Relaxed structures from a DFT study of these cases:
- the reaction N-H* + HfCl4 → N-HfCl3* + HCl at a full inhibitor layer of acetylacetone (enol) (bound by Hacac + NH2* → C5H7O2* + NH3; 3.4 per nm²), less one molecule per cell, on amorphous Si3N4 with 4.3 NH2 and 4.3 NH per nm²
- HfCl4 adsorbed on a full inhibitor layer of acetylacetone (enol) (bound by Hacac + NH2* → C5H7O2* + NH3; 3.4 per nm²), less one molecule per cell, on amorphous Si3N4 with 4.3 NH2 and 4.3 NH per nm²
- the reaction N-H* + HfCl4 → N-HfCl3* + HCl at a full inhibitor layer of acetylacetone (enol) (bound by Hacac + NH2* → C5H7O2* + NH3; 3.4 per nm²) on amorphous Si3N4 with 4.3 NH2 and 4.3 NH per nm²
- the reaction [C5H7O2]* + HfCl4 → Cl* + [C5H7O2]HfCl3 at a full inhibitor layer of acetylacetone (enol) (bound by Hacac + NH2* → C5H7O2* + NH3; 3.4 per nm²), less one molecule per cell, on amorphous Si3N4 with 4.3 NH2 and 4.3 NH per nm²
- HfCl4 adsorbed on a full inhibitor layer of acetylacetone (enol) (bound by Hacac + NH2* → C5H7O2* + NH3; 3.4 per nm²) on amorphous Si3N4 with 4.3 NH2 and 4.3 NH per nm²
- the reaction [C5H7O2]* + HfCl4 → Cl* + [C5H7O2]HfCl3 at a full inhibitor layer of acetylacetone (enol) (bound by Hacac + NH2* → C5H7O2* + NH3; 3.4 per nm²) on amorphous Si3N4 with 4.3 NH2 and 4.3 NH per nm²

They can include metastable forms and reference structures, such as a clean host or a free molecule. Learned potentials proposed many of the starting structures, and made any amorphous part.

A slab (C20Cl3H47HfN42O8Si31), relaxed in r2SCAN+rVV10 with the first 39 atoms held:
152
Lattice="10.7284 0 0 0.5929 10.8538 0 0 0 30" pbc="T T F"
H 2.188 4.547 6
H 5.754 2.33 6.18
H 10.494 4.261 6.169
H 3.997 7.335 6.398
H 6.981 8.052 6.417
H 3.483 2.948 6.589
H 6.258 10.457 6.727
H 5.228 4.859 6.786
Si 1.007 4.577 6.898
H 1.956 8.568 7.009
H 10.335 1.802 7.178
N 3.734 6.919 7.282
Si 5.192 1.868 7.478
N 3.711 2.662 7.536
N 8.811 6.255 7.483
H 2.967 10.382 7.474
N 5.474 0.144 7.553
H 8.732 0.884 7.606
H 11.187 8.916 7.608
N 0.959 6.191 7.706
Si 7.428 7.49 7.714
N 8.138 0.096 7.828
Si 4.791 5.75 7.882
Si 2.231 7.385 7.867
N 10.335 8.554 8.019
N 1.193 3.546 8.275
Si 10.277 6.88 8.401
N 3.258 10.443 8.433
Si 10.619 2.415 8.501
N 6.178 6.616 8.522
Si 6.697 0.455 8.707
N 6.376 2.136 8.839
Si 2.889 3.427 8.774
Si 9.291 9.658 8.783
Si 8.696 4.95 8.914
N 7.897 8.588 8.904
N 9.094 3.269 8.985
N 3.942 4.813 9.137
N 2.371 7.853 9.543
Si 2.252 0.797 9.614
N 0.535 1.15 9.571
Si 3.479 9.261 9.63
N 9.797 5.956 9.794
Si 7.49 3.038 9.854
N 7.27 4.745 9.883
N 3.056 2.277 10.014
N 4.983 8.638 10.001
Si 6.64 8.917 10.039
Si 6.429 6.203 10.213
N 9.648 10.526 10.306
N 7.107 10.53 10.353
Si 3.938 5.088 10.816
N 3.421 10.563 10.793
Si 10.518 0.277 10.909
Si 1.965 7.072 11.096
N 7.042 7.587 11.095
N 5.013 6.286 11.232
N 2.313 5.334 11.272
N 7.731 2.525 11.509
Si 10.027 5.766 11.467
Si 8.44 10.296 11.501
Si 3.646 2.44 11.633
N 4.642 3.783 11.626
Si 4.696 7.951 11.609
N 0.986 9.687 11.584
N 0.385 7.061 11.731
N 10.53 4.135 11.874
N 3.034 7.987 12.128
N 4.743 1.245 12.165
Si 4.378 10.685 12.231
N 10.455 1.379 12.294
Si 1.458 4.24 12.33
N 8.979 8.839 12.34
Si 9.411 2.812 12.399
Si 10.657 8.58 12.415
Si 6.44 1.689 12.492
H 5.072 4.063 12.497
N 8.711 6.033 12.54
Si 7.917 7.519 12.536
N 2.206 2.692 12.627
N 5.272 9.266 12.594
N 7.365 0.321 12.863
Si 2.151 9.36 12.853
Si 1.242 1.342 13.237
H 8.635 5.356 13.296
N 2.957 10.837 13.296
H 4.01 6.008 13.427
H 5.199 9.017 13.588
H 7.769 0.133 13.769
O 1.464 5.015 13.835
N 0.863 8.826 13.834
O 6.198 2.569 13.913
O 6.989 7.615 13.932
N 8.97 3.256 13.999
H 7.963 3.074 14.098
H 4.019 4.412 14.202
C 3.775 5.468 14.341
H 5.703 0.027 14.384
C 2.333 5.558 14.648
O 0.663 1.445 14.8
H 0.856 8.533 14.795
H 9.331 7.238 15.047
O 4.338 8.33 15.038
H 9.228 9.001 15.011
C 5.628 2.078 15.063
H 4.379 5.878 15.144
C 5.313 0.633 15.193
C 7.345 8.015 15.164
H 4.229 0.489 15.26
H 3.065 2.691 15.255
C 8.799 8.1 15.457
H 1.62 3.565 15.729
O 10.528 5.127 15.774
C 1.895 6.13 15.823
C 1.437 1.497 15.927
H 5.63 3.999 15.862
C 2.256 2.723 15.987
Hf 9.283 3.501 16.048
H 5.72 0.281 16.14
C 5.401 2.964 16.053
C 6.445 8.348 16.131
C 5.009 8.478 16.067
C 0.621 5.908 16.361
H 2.609 6.695 16.405
Cl 8.391 1.316 16.516
H 8.977 8.16 16.526
O 0.624 9.583 16.525
Cl 7.654 5.052 16.726
C 1.345 0.674 16.986
H 2.659 2.888 16.978
H 6.889 8.592 17.088
H 3.252 8.821 17.233
C 1.036 10.427 17.309
C 4.971 2.612 17.4
C 4.333 8.865 17.356
H 11.059 7.643 17.513
C 10.981 6.558 17.646
H 4.616 9.892 17.613
H 1.933 1.017 17.831
O 4.684 1.476 17.767
H 4.556 4.682 17.899
H 9.982 6.273 17.962
Cl 10.519 3.32 18.134
H 4.658 8.227 18.182
C 4.89 3.76 18.38
H 0.968 6.267 18.419
H 5.889 3.953 18.781
C 0.649 10.384 18.767
H 10.678 9.572 18.953
H 10.336 0.485 19.051
H 4.228 3.493 19.202
H 1.543 10.258 19.385

A slab (C20H48N42O8Si31), relaxed in r2SCAN+rVV10 with the first 39 atoms held:
149
Lattice="10.7284 0 0 0.5929 10.8538 0 0 0 27.5" pbc="T T F"
H 2.188 4.547 6
H 5.754 2.33 6.18
H 10.494 4.261 6.169
H 3.997 7.335 6.398
H 6.981 8.052 6.417
H 3.483 2.948 6.589
H 6.258 10.457 6.727
H 5.228 4.859 6.786
Si 1.007 4.577 6.898
H 1.956 8.568 7.009
H 10.335 1.802 7.178
N 3.734 6.919 7.282
Si 5.192 1.868 7.478
N 3.711 2.662 7.536
N 8.811 6.255 7.483
H 2.967 10.382 7.474
N 5.474 0.144 7.553
H 8.732 0.884 7.605
H 11.187 8.916 7.608
N 0.959 6.191 7.706
Si 7.428 7.49 7.714
N 8.138 0.096 7.828
Si 4.791 5.75 7.882
Si 2.231 7.385 7.867
N 10.335 8.554 8.019
N 1.193 3.546 8.275
Si 10.277 6.88 8.401
N 3.258 10.443 8.433
Si 10.619 2.415 8.501
N 6.178 6.616 8.522
Si 6.697 0.455 8.707
N 6.376 2.136 8.839
Si 2.889 3.427 8.774
Si 9.291 9.658 8.783
Si 8.696 4.95 8.914
N 7.897 8.588 8.904
N 9.094 3.269 8.985
N 3.942 4.813 9.137
N 2.371 7.853 9.543
N 0.546 1.128 9.54
Si 2.266 0.799 9.61
Si 3.489 9.265 9.635
Si 7.497 3.026 9.838
N 9.793 5.967 9.79
N 7.276 4.74 9.896
N 3.07 2.272 10.003
N 4.987 8.64 10.019
Si 6.647 8.922 10.044
Si 6.427 6.2 10.215
N 9.662 10.508 10.312
N 7.118 10.532 10.35
Si 3.929 5.101 10.823
N 3.429 10.571 10.803
Si 10.548 0.247 10.882
Si 1.96 7.078 11.11
N 7.055 7.585 11.087
N 5.016 6.293 11.246
N 2.309 5.344 11.319
N 7.777 2.439 11.447
Si 10.019 5.754 11.454
Si 8.446 10.349 11.517
Si 3.673 2.453 11.616
N 4.657 3.797 11.595
Si 4.701 7.955 11.633
N 0.981 9.675 11.632
N 11.103 7.054 11.75
N 10.499 4.112 11.802
N 3.039 7.988 12.143
N 4.761 1.271 12.197
N 10.522 1.354 12.226
Si 9.434 2.74 12.297
Si 1.413 4.228 12.332
Si 4.399 10.706 12.252
Si 10.654 8.571 12.442
N 8.973 8.866 12.372
Si 6.465 1.728 12.535
H 5.1 4.06 12.464
N 8.718 6.037 12.542
Si 7.931 7.528 12.516
N 2.23 2.715 12.589
N 5.295 9.283 12.594
N 7.439 0.399 12.913
Si 2.159 9.35 12.869
Si 1.283 1.373 13.186
H 8.54 5.326 13.241
N 2.957 10.835 13.307
H 5.342 9.093 13.595
O 6.199 2.859 13.728
H 7.87 10.704 13.747
H 3.691 5.922 13.816
N 9.063 3.073 13.918
O 1.185 4.872 13.887
O 6.99 7.608 13.909
N 0.887 8.769 13.891
H 3.757 4.189 14.212
H 9.696 3.697 14.411
H 6.235 5.235 14.397
H 8.907 2.261 14.511
C 3.464 5.176 14.583
H 1.03 8.041 14.579
O 0.76 1.667 14.731
C 2.01 5.161 14.879
H 9.363 7.054 14.921
C 6.406 3.192 14.995
O 4.384 8.065 15.001
O 5.68 0.288 15.099
C 6.661 4.643 15.206
H 7.74 4.815 15.236
C 7.354 7.743 15.185
H 9.191 8.8 15.186
H 3.375 1.351 15.283
H 4.04 5.409 15.472
C 8.81 7.814 15.476
O 9.172 0.488 15.911
C 1.331 1.337 15.892
O 9.958 4.952 15.942
H 2.806 2.852 16.025
C 6.051 0.941 16.076
C 2.746 1.761 16.077
C 6.368 2.344 16.056
C 1.55 5.419 16.139
C 4.999 7.99 16.064
H 6.255 4.98 16.158
C 6.431 7.838 16.182
H 8.998 7.668 16.537
C 10.923 5.298 16.621
C 10.003 0.167 16.752
C 0.634 0.675 16.847
H 2.304 5.686 16.869
H 3.135 1.431 17.039
H 6.596 2.802 17.012
H 6.837 7.859 17.186
H 3.186 8.271 17.167
H 6.719 10.074 17.346
C 6.121 0.301 17.445
C 4.238 8.077 17.371
H 10.874 9.115 17.698
H 1.18 0.429 17.75
H 9.202 9.721 17.756
C 10.248 10.004 17.826
H 4.342 7.142 17.931
H 5.243 0.604 18.026
H 7.005 0.64 17.987
H 4.646 8.871 18.003
C 10.727 5.592 18.096
H 9.665 5.698 18.311
H 0.543 6.486 18.406
H 0.392 4.756 18.682
H 10.462 10.403 18.822

A slab (C20Cl4H48HfN42O8Si31), relaxed in r2SCAN+rVV10 with the first 39 atoms held:
154
Lattice="10.7284 0 0 0.5929 10.8538 0 0 0 30" pbc="T T F"
H 2.188 4.547 6
H 5.754 2.33 6.18
H 10.494 4.261 6.169
H 3.997 7.335 6.398
H 6.981 8.052 6.417
H 3.483 2.948 6.589
H 6.258 10.457 6.727
H 5.228 4.859 6.786
Si 1.007 4.577 6.898
H 1.956 8.568 7.009
H 10.335 1.802 7.178
N 3.734 6.919 7.282
Si 5.192 1.868 7.478
N 3.711 2.662 7.536
N 8.811 6.255 7.483
H 2.967 10.382 7.474
N 5.474 0.144 7.553
H 8.732 0.884 7.606
H 11.187 8.916 7.608
N 0.959 6.191 7.706
Si 7.428 7.49 7.714
N 8.138 0.096 7.828
Si 4.791 5.75 7.882
Si 2.231 7.385 7.867
N 10.335 8.554 8.019
N 1.193 3.546 8.275
Si 10.277 6.88 8.401
N 3.258 10.443 8.433
Si 10.619 2.415 8.501
N 6.178 6.616 8.522
Si 6.697 0.455 8.707
N 6.376 2.136 8.839
Si 2.889 3.427 8.774
Si 9.291 9.658 8.783
Si 8.696 4.95 8.914
N 7.897 8.588 8.904
N 9.094 3.269 8.985
N 3.942 4.813 9.137
N 2.371 7.853 9.543
Si 2.264 0.797 9.617
N 0.543 1.143 9.567
Si 3.487 9.266 9.637
Si 7.5 3.023 9.842
N 9.797 5.966 9.784
N 7.276 4.737 9.898
N 3.073 2.272 9.999
N 4.985 8.637 10.015
Si 6.643 8.918 10.039
Si 6.426 6.198 10.215
N 7.114 10.528 10.341
N 9.661 10.518 10.314
Si 3.932 5.098 10.823
N 3.433 10.57 10.806
Si 10.538 0.268 10.909
Si 1.965 7.078 11.107
N 7.045 7.584 11.09
N 5.012 6.292 11.244
N 2.313 5.343 11.329
Si 10.026 5.753 11.446
N 7.783 2.429 11.454
Si 8.441 10.329 11.504
Si 3.676 2.452 11.608
N 4.666 3.793 11.591
Si 4.707 7.957 11.63
N 0.975 9.687 11.633
N 11.11 7.052 11.747
N 10.515 4.104 11.772
N 3.038 7.994 12.141
N 4.756 1.269 12.182
N 10.502 1.367 12.284
Si 9.421 2.77 12.297
Si 1.412 4.218 12.325
Si 4.398 10.701 12.264
H 5.125 4.064 12.45
Si 10.654 8.569 12.434
N 8.973 8.848 12.359
Si 6.451 1.7 12.522
N 8.724 6.021 12.523
Si 7.933 7.506 12.517
N 2.235 2.714 12.578
N 5.292 9.274 12.603
N 7.408 0.361 12.899
Si 2.155 9.358 12.868
Si 1.301 1.385 13.228
H 8.534 5.263 13.18
N 2.956 10.833 13.308
H 3.577 6.076 13.543
H 5.325 9.087 13.608
O 6.363 2.835 13.717
H 7.712 10.622 13.667
N 9.052 3.332 13.875
O 1.138 4.833 13.918
O 7.013 7.588 13.918
N 0.881 8.772 13.887
H 3.704 4.383 14.095
H 9.872 3.641 14.387
H 6.118 5.263 14.384
C 3.416 5.398 14.383
H 8.503 2.765 14.503
H 1.024 8.044 14.576
O 5.341 0.323 14.823
C 1.991 5.357 14.772
C 5.946 3.211 14.929
H 9.244 6.587 15.042
H 9.44 8.341 15.03
H 8.484 0.807 15.084
O 4.445 8.187 15.138
Cl 0.857 1.799 15.184
C 6.358 4.606 15.224
H 4.03 5.727 15.209
C 7.417 7.691 15.193
H 7.444 4.633 15.349
C 8.869 7.52 15.473
C 4.867 1.067 15.686
C 5.238 2.461 15.81
C 8.471 0.255 16.019
C 1.636 5.916 15.979
H 8.277 10.354 16.007
H 5.915 4.978 16.142
H 10.035 10.604 16.091
C 6.549 7.918 16.213
C 5.111 8.065 16.168
H 3.883 10.61 16.237
H 2.412 6.566 16.367
H 9.041 7.508 16.545
C 3.897 0.531 16.701
H 4.932 2.971 16.715
O 10.511 4.772 16.919
C 0.565 5.765 16.893
H 3.26 1.304 17.127
O 8.777 2.353 17.077
C 8.342 1.156 17.198
H 6.99 7.885 17.201
H 3.406 8.376 17.44
H 4.474 0.083 17.517
C 4.425 7.999 17.513
H 0.772 7.791 17.568
H 4.407 6.957 17.853
C 0.487 6.815 17.963
Cl 7.717 5.263 18.251
H 4.972 8.557 18.274
C 7.795 0.647 18.382
H 10.223 6.848 18.406
H 7.96 10.508 18.359
Hf 9.549 3.683 18.545
Cl 0.733 2.202 18.554
H 1.181 6.557 18.769
C 7.792 1.346 19.584
O 8.368 2.483 19.724
Cl 10.381 4.818 20.472
H 7.266 10.686 20.632
C 7.127 0.805 20.803
H 6.365 1.514 21.133
H 7.86 0.734 21.609

A slab (C15ClH41N42O6Si31), relaxed in r2SCAN+rVV10 with the first 39 atoms held:
136
Lattice="10.7284 0 0 0.5929 10.8538 0 0 0 30" pbc="T T F"
H 2.188 4.547 6
H 5.754 2.33 6.18
H 10.494 4.261 6.169
H 3.997 7.335 6.398
H 6.981 8.052 6.417
H 3.483 2.948 6.589
H 6.258 10.457 6.727
H 5.228 4.859 6.786
Si 1.007 4.577 6.898
H 1.956 8.568 7.009
H 10.335 1.802 7.178
N 3.734 6.919 7.282
Si 5.192 1.868 7.478
N 3.711 2.662 7.536
N 8.811 6.255 7.483
H 2.967 10.382 7.474
N 5.474 0.144 7.553
H 8.732 0.884 7.606
H 11.187 8.916 7.608
N 0.959 6.191 7.706
Si 7.428 7.49 7.714
N 8.138 0.096 7.828
Si 4.791 5.75 7.882
Si 2.231 7.385 7.867
N 10.335 8.554 8.019
N 1.193 3.546 8.275
Si 10.277 6.88 8.401
N 3.258 10.443 8.433
Si 10.619 2.415 8.501
N 6.178 6.616 8.522
Si 6.697 0.455 8.707
N 6.376 2.136 8.839
Si 2.889 3.427 8.774
Si 9.291 9.658 8.783
Si 8.696 4.95 8.914
N 7.897 8.588 8.904
N 9.094 3.269 8.985
N 3.942 4.813 9.137
N 2.371 7.853 9.543
Si 2.266 0.797 9.614
N 0.547 1.139 9.558
Si 3.489 9.264 9.636
Si 7.498 3.023 9.836
N 9.79 5.97 9.787
N 7.276 4.737 9.898
N 3.072 2.273 10.002
N 4.987 8.637 10.018
Si 6.646 8.918 10.045
Si 6.428 6.198 10.216
N 7.116 10.529 10.347
N 9.663 10.52 10.312
Si 3.931 5.099 10.823
N 3.433 10.569 10.805
Si 10.546 0.259 10.898
Si 1.964 7.075 11.107
N 7.053 7.582 11.091
N 5.016 6.29 11.246
N 2.312 5.342 11.32
N 7.778 2.422 11.44
Si 10.02 5.754 11.449
Si 8.446 10.344 11.509
Si 3.671 2.454 11.613
N 4.66 3.796 11.601
Si 4.701 7.95 11.632
N 0.981 9.68 11.625
N 11.106 7.053 11.739
N 10.507 4.104 11.764
N 3.038 7.988 12.142
N 4.758 1.27 12.184
N 10.513 1.359 12.266
Si 9.429 2.761 12.282
Si 1.407 4.227 12.325
Si 4.401 10.701 12.258
Si 10.656 8.569 12.429
N 8.976 8.861 12.358
Si 6.456 1.713 12.516
H 5.095 4.073 12.47
N 8.729 6.034 12.544
Si 7.938 7.519 12.519
N 2.231 2.716 12.586
N 5.293 9.274 12.597
N 7.427 0.384 12.912
Si 2.158 9.353 12.863
Si 1.297 1.38 13.216
H 8.546 5.301 13.225
N 2.958 10.832 13.308
H 5.336 9.093 13.6
O 6.318 2.85 13.72
H 7.747 10.654 13.693
H 3.614 5.94 13.829
N 9.029 3.239 13.859
O 1.128 4.869 13.87
O 7.02 7.605 13.928
N 0.883 8.772 13.879
H 3.683 4.205 14.237
H 9.722 3.763 14.386
H 8.59 2.566 14.469
C 3.385 5.195 14.596
H 6.136 5.247 14.565
H 1.019 8.055 14.58
O 5.356 0.256 14.815
C 1.933 5.172 14.877
C 6.017 3.156 14.978
H 9.41 7.16 14.984
H 9.224 8.916 15.041
O 4.414 8.033 15.053
Cl 0.827 1.774 15.19
C 7.397 7.833 15.19
C 6.455 4.536 15.331
H 7.548 4.573 15.36
H 3.95 5.433 15.49
C 8.854 7.973 15.456
C 4.929 0.996 15.7
C 5.363 2.365 15.87
O 9.86 5.009 15.921
C 1.456 5.45 16.126
C 5.047 7.94 16.103
C 6.489 7.935 16.199
H 6.068 4.846 16.299
H 3.954 10.518 16.255
H 9.056 7.96 16.525
C 10.824 5.364 16.598
C 3.934 0.472 16.706
H 5.109 2.841 16.81
H 2.204 5.724 16.859
H 3.262 1.254 17.059
H 6.908 8.031 17.193
H 3.247 8.029 17.265
C 4.303 7.813 17.417
H 4.486 0.082 17.568
H 4.411 6.791 17.797
C 10.62 5.731 18.054
H 4.718 8.477 18.177
H 9.556 5.78 18.276
H 0.372 6.683 18.292
H 0.354 4.971 18.691

A slab (C15Cl4H43HfN43O6Si31), relaxed in r2SCAN+rVV10 with the first 39 atoms held:
143
Lattice="10.7284 0 0 0.5929 10.8538 0 0 0 27.5" pbc="T T F"
H 2.188 4.547 6
H 5.754 2.33 6.18
H 10.494 4.261 6.169
H 3.997 7.335 6.398
H 6.981 8.052 6.417
H 3.483 2.948 6.589
H 6.258 10.457 6.727
H 5.228 4.859 6.786
Si 1.007 4.577 6.898
H 1.956 8.568 7.009
H 10.335 1.802 7.178
N 3.734 6.919 7.282
Si 5.192 1.868 7.478
N 3.711 2.662 7.536
N 8.811 6.255 7.483
H 2.967 10.382 7.474
N 5.474 0.144 7.553
H 8.732 0.884 7.605
H 11.187 8.916 7.608
N 0.959 6.191 7.706
Si 7.428 7.49 7.714
N 8.138 0.096 7.828
Si 4.791 5.75 7.882
Si 2.231 7.385 7.867
N 10.335 8.554 8.019
N 1.193 3.546 8.275
Si 10.277 6.88 8.401
N 3.258 10.443 8.433
Si 10.619 2.415 8.501
N 6.178 6.616 8.522
Si 6.697 0.455 8.707
N 6.376 2.136 8.839
Si 2.889 3.427 8.774
Si 9.291 9.658 8.783
Si 8.696 4.95 8.914
N 7.897 8.588 8.904
N 9.094 3.269 8.985
N 3.942 4.813 9.137
N 2.371 7.853 9.543
N 0.548 1.138 9.547
Si 2.267 0.795 9.613
Si 3.49 9.26 9.63
Si 7.5 3.024 9.846
N 9.783 5.976 9.792
N 7.275 4.738 9.895
N 3.065 2.271 10.009
N 4.984 8.625 9.998
Si 6.642 8.923 10.037
Si 6.427 6.197 10.217
N 7.104 10.534 10.336
N 9.649 10.543 10.298
Si 3.937 5.088 10.829
N 3.428 10.56 10.805
Si 10.532 0.268 10.875
Si 1.971 7.074 11.104
N 7.032 7.593 11.103
N 5.017 6.283 11.249
N 2.317 5.344 11.314
N 7.795 2.448 11.461
Si 10.018 5.766 11.451
Si 8.434 10.36 11.499
Si 3.667 2.448 11.627
N 4.648 3.787 11.605
Si 4.725 7.947 11.62
N 0.979 9.686 11.59
N 0.388 7.056 11.745
N 10.507 4.124 11.8
N 3.049 7.997 12.136
N 4.742 1.264 12.233
N 10.501 1.362 12.243
Si 9.431 2.773 12.298
Si 1.421 4.242 12.335
N 8.985 8.874 12.308
Si 4.388 10.706 12.256
Si 10.652 8.582 12.405
H 5.132 3.978 12.481
N 8.701 6.032 12.53
Si 7.952 7.541 12.519
Si 6.462 1.754 12.559
N 2.22 2.718 12.606
N 5.266 9.28 12.588
Si 2.148 9.364 12.828
N 7.387 0.367 12.902
Si 1.276 1.375 13.176
N 2.941 10.839 13.306
H 8.877 5.604 13.434
H 5.808 9.285 13.445
H 7.755 10.632 13.7
N 6.202 2.86 13.835
H 3.649 6.164 13.786
N 9.074 3.148 13.93
O 1.204 4.907 13.864
N 0.872 8.804 13.858
O 7.177 7.838 13.956
H 6.341 5.324 14.099
H 7.056 3.27 14.202
H 3.798 4.499 14.349
H 9.657 3.843 14.389
H 8.91 2.375 14.559
H 5.622 2.511 14.589
C 3.413 5.488 14.614
H 0.99 8.078 14.554
O 0.69 1.596 14.727
C 1.942 5.465 14.81
C 6.656 5.768 15.047
C 6.558 7.239 14.978
H 9.732 0.058 15.068
H 7.696 5.478 15.222
O 6.219 10.208 15.172
O 9.805 5.694 15.356
H 3.264 1.425 15.459
H 3.915 5.849 15.507
H 2.729 3.094 15.617
H 8.204 0.749 15.711
C 1.217 1.653 15.935
H 6.055 5.36 15.855
C 1.353 6.028 15.905
C 5.874 7.969 15.899
C 5.673 9.403 15.936
C 9.131 0.22 15.956
C 2.629 2.096 16.048
C 10.654 6.16 16.12
H 9.396 10.11 16.36
H 3.683 9.877 16.463
H 2.014 6.455 16.65
H 5.408 7.4 16.693
C 4.669 9.888 16.945
C 0.443 1.391 17.038
C 9.827 0.932 17.064
H 2.975 2.111 17.08
H 4.301 0.054 17.245
Cl 7.024 2.896 17.186
C 10.225 6.925 17.345
H 9.165 7.166 17.289
H 10.813 7.837 17.474
H 4.623 9.252 17.829
H 0.869 1.631 18.005
O 9.186 1.082 18.146
H 10.4 6.312 18.235
Cl 7.673 9.803 18.72
Hf 7.235 1.295 18.952
Cl 4.93 1.554 19.472
Cl 8.106 2.026 20.97

A slab (C15Cl4H43HfN43O6Si31), relaxed in r2SCAN+rVV10 with the first 39 atoms held:
143
Lattice="10.7284 0 0 0.5929 10.8538 0 0 0 27.5" pbc="T T F"
H 2.188 4.547 6
H 5.754 2.33 6.18
H 10.494 4.261 6.169
H 3.997 7.335 6.398
H 6.981 8.052 6.417
H 3.483 2.948 6.589
H 6.258 10.457 6.727
H 5.228 4.859 6.786
Si 1.007 4.577 6.898
H 1.956 8.568 7.009
H 10.335 1.802 7.178
N 3.734 6.919 7.282
Si 5.192 1.868 7.478
N 3.711 2.662 7.536
N 8.811 6.255 7.483
H 2.967 10.382 7.474
N 5.474 0.144 7.553
H 8.732 0.884 7.605
H 11.187 8.916 7.608
N 0.959 6.191 7.706
Si 7.428 7.49 7.714
N 8.138 0.096 7.828
Si 4.791 5.75 7.882
Si 2.231 7.385 7.867
N 10.335 8.554 8.019
N 1.193 3.546 8.275
Si 10.277 6.88 8.401
N 3.258 10.443 8.433
Si 10.619 2.415 8.501
N 6.178 6.616 8.522
Si 6.697 0.455 8.707
N 6.376 2.136 8.839
Si 2.889 3.427 8.774
Si 9.291 9.658 8.783
Si 8.696 4.95 8.914
N 7.897 8.588 8.904
N 9.094 3.269 8.985
N 3.942 4.813 9.137
N 2.371 7.853 9.543
Si 2.254 0.794 9.611
N 0.533 1.131 9.558
Si 3.486 9.262 9.632
Si 7.502 3.026 9.838
N 9.797 5.964 9.787
N 7.276 4.738 9.895
N 3.059 2.264 10.001
N 4.987 8.643 10.013
Si 6.646 8.919 10.04
Si 6.428 6.199 10.215
N 7.108 10.531 10.347
N 9.651 10.506 10.325
Si 3.934 5.097 10.825
N 3.418 10.565 10.801
Si 10.529 0.26 10.903
Si 1.966 7.075 11.109
N 7.05 7.587 11.092
N 5.015 6.293 11.238
N 2.316 5.348 11.321
N 7.803 2.444 11.449
Si 10.028 5.759 11.453
Si 8.426 10.341 11.522
Si 3.671 2.446 11.61
N 4.651 3.784 11.569
Si 4.709 7.953 11.624
N 11.106 7.064 11.739
N 0.967 9.691 11.653
N 10.527 4.121 11.806
N 3.041 7.992 12.14
N 4.748 1.262 12.223
Si 4.394 10.694 12.24
N 10.506 1.368 12.268
Si 9.438 2.779 12.296
H 5.155 3.97 12.436
Si 1.434 4.242 12.356
Si 10.644 8.568 12.443
N 8.958 8.863 12.395
Si 6.462 1.778 12.533
N 8.727 6.036 12.534
Si 7.916 7.512 12.536
N 2.236 2.712 12.599
N 5.292 9.275 12.603
N 7.394 0.397 12.912
Si 2.157 9.342 12.873
Si 1.301 1.369 13.183
H 8.555 5.305 13.219
N 2.958 10.826 13.307
H 5.222 9.033 13.602
H 7.79 10.661 13.71
N 6.178 2.936 13.761
N 9.031 3.273 13.88
O 1.245 4.866 13.911
H 3.633 6.195 13.857
O 6.963 7.554 13.915
N 0.885 8.75 13.896
H 3.889 4.454 14.005
H 6.953 3.495 14.089
H 9.733 3.783 14.419
H 8.557 2.647 14.515
H 5.578 2.664 14.527
C 3.526 5.341 14.53
H 1.032 8.004 14.565
O 0.764 1.615 14.748
C 2.098 5.154 14.899
O 4.355 8.347 15.028
H 9.338 8.283 15.011
H 9.064 0.926 15.107
H 9.115 6.546 15.241
C 7.307 7.689 15.208
H 3.111 2.669 15.337
H 4.147 5.504 15.408
H 10.669 10.412 15.45
C 8.749 7.53 15.543
H 3.307 0.942 15.626
C 9.36 0.246 15.905
C 1.351 1.624 15.934
C 2.817 1.85 15.996
O 10.123 4.645 16.038
C 4.965 8.161 16.086
C 1.678 5.272 16.188
C 6.393 7.938 16.186
H 9.075 10.553 16.252
H 8.914 7.653 16.611
C 0.351 5.016 16.717
H 2.443 5.54 16.907
H 3.159 2.038 17.012
Cl 6.862 2.459 16.956
C 9.965 0.986 17.05
C 0.581 1.438 17.052
H 6.796 7.959 17.19
H 3.159 8.324 17.222
C 4.224 8.179 17.395
H 4.395 7.25 17.946
H 1.018 1.658 18.017
H 4.61 8.985 18.026
O 9.28 1.133 18.106
C 10.915 5.22 18.202
H 9.91 4.938 18.507
H 0.37 6.268 18.46
Hf 7.293 0.999 18.805
H 0.922 4.631 18.756
Cl 8.364 9.529 18.933
Cl 4.954 0.593 19.007
Cl 7.7 2.13 20.779
